Relaxed crystal structures

Sr3Te2S (P-3m1), relaxed in r2SCAN+rVV10:
{"group": "P-3m1", "cell": {"a": 4.55, "c": 11.214}, "sites": [["S", "1a", 0, 0, 0], ["Sr", "2d", "1/3", "2/3", 0.1463], ["Te", "2d", "1/3", "2/3", 0.6767], ["Sr", "1b", 0, 0, 0.5]]}

Sr2TeS (R-3m), relaxed in r2SCAN+rVV10:
{"group": "R-3m", "cell": {"a": 4.471, "c": 22.077}, "sites": [["S", "3a", 0, 0, 0], ["Te", "3b", 0, 0, 0.5], ["Sr", "6c", 0, 0, 0.2579]]}

Ca2TeSe (P-6m2), relaxed in r2SCAN+rVV10:
{"group": "P-6m2", "cell": {"a": 4.263, "c": 7.403}, "sites": [["Ca", "2g", 0, 0, 0.2374], ["Se", "1c", "1/3", "2/3", 0], ["Te", "1f", "2/3", "1/3", 0.5]]}

Ca2TeSe (P63/mmc), relaxed in r2SCAN+rVV10:
{"group": "P6_3/mmc", "cell": {"a": 4.308, "c": 14.373}, "sites": [["Ca", "4f", "1/3", "2/3", 0.1154], ["Se", "2a", 0, 0, 0], ["Te", "2d", "1/3", "2/3", 0.75]]}

Ca2TeSe (P63/mmc), relaxed in r2SCAN+rVV10:
{"group": "P6_3/mmc", "cell": {"a": 4.279, "c": 14.642}, "sites": [["Ca", "4f", "1/3", "2/3", 0.1299], ["Te", "2a", 0, 0, 0], ["Se", "2d", "1/3", "2/3", 0.75]]}

Ca3Te2Se (P63/mmc), relaxed in r2SCAN+rVV10:
{"group": "P6_3/mmc", "cell": {"a": 4.344, "c": 22.04}, "sites": [["Ca", "2a", 0, 0, 0], ["Te", "4f", "1/3", "2/3", 0.0853], ["Ca", "4f", "1/3", "2/3", 0.8294], ["Se", "2b", 0, 0, 0.25]]}

CaTe (P63/mmc), relaxed in r2SCAN+rVV10:
{"group": "P6_3/mmc", "cell": {"a": 4.459, "c": 14.933}, "sites": [["Ca", "4f", "1/3", "2/3", 0.1229], ["Te", "2a", 0, 0, 0], ["Te", "2d", "1/3", "2/3", 0.75]]}

CaTe (P63/mmc), relaxed in r2SCAN+rVV10:
{"group": "P6_3/mmc", "cell": {"a": 5.365, "c": 6.298}, "sites": [["Ca", "2c", "1/3", "2/3", 0.25], ["Te", "2d", "1/3", "2/3", 0.75]]}
